Relaxed point defects in SnAg4Te5 (I-4)

Each is one defect in a periodic cell, named by the atoms that it adds and removes. Nearby atoms may have rearranged, and its site needn't be the most stable one. Unless it was free, the lattice is the bulk crystal's, which may come from another functional.

One Ag vacancy (Ag19Sn5Te25), relaxed in r2SCAN+rVV10:
49
Lattice="-9.9344 0 0 0 -9.9344 0 14.9016 14.9016 16.0749" pbc="T T T"
Ag -1.832 -4.026 0.127
Te 0.371 -5.145 1.302
Te -6.241 -6.855 1.403
Te -3.936 -2.953 1.548
Te -7.944 -1.023 1.612
Te -2.094 1.044 1.618
Ag -0.92 -6.794 3.006
Sn -5.01 -5.022 3.11
Ag 0.949 -3.134 3.065
Ag -6.91 1.072 3.132
Ag -3.015 -0.991 3.247
Te 0.985 2.033 4.749
Te -2.916 3.959 4.712
Te 2.942 -3.978 4.789
Te -1.002 -2.093 4.762
Te -5.01 0.045 4.768
Ag -3.975 2.012 6.343
Ag 3.991 -1.962 6.351
Sn -0.005 -0.019 6.377
Ag 1.972 3.956 6.448
Ag -1.992 5.912 6.466
Te 2.03 -1.006 8.035
Te -2.043 0.987 8.016
Te 0.002 4.954 8.04
Te 5.96 6.99 8.044
Te 3.966 2.921 8.05
Ag -1.011 2.984 9.616
Ag 0.999 6.926 9.624
Ag 2.983 0.972 9.73
Sn 4.962 4.956 9.69
Ag 6.932 8.95 9.72
Te 0.987 2.047 11.295
Te 7.011 3.979 11.336
Te 2.955 6.006 11.333
Te 8.944 7.908 11.288
Te 4.97 9.942 11.313
Ag 4.149 7.901 12.944
Sn 9.91 9.955 12.941
Ag 6.043 11.871 12.913
Ag 11.871 4.009 12.979
Ag 7.825 6.048 12.999
Te 9.84 4.97 14.508
Te 12.014 8.929 14.494
Te 3.99 12.904 14.486
Te 7.825 10.689 14.627
Te 6.094 7.261 14.781
Ag 8.881 12.829 15.987
Sn 14.895 5.058 16.073
Ag 10.811 6.996 16.056
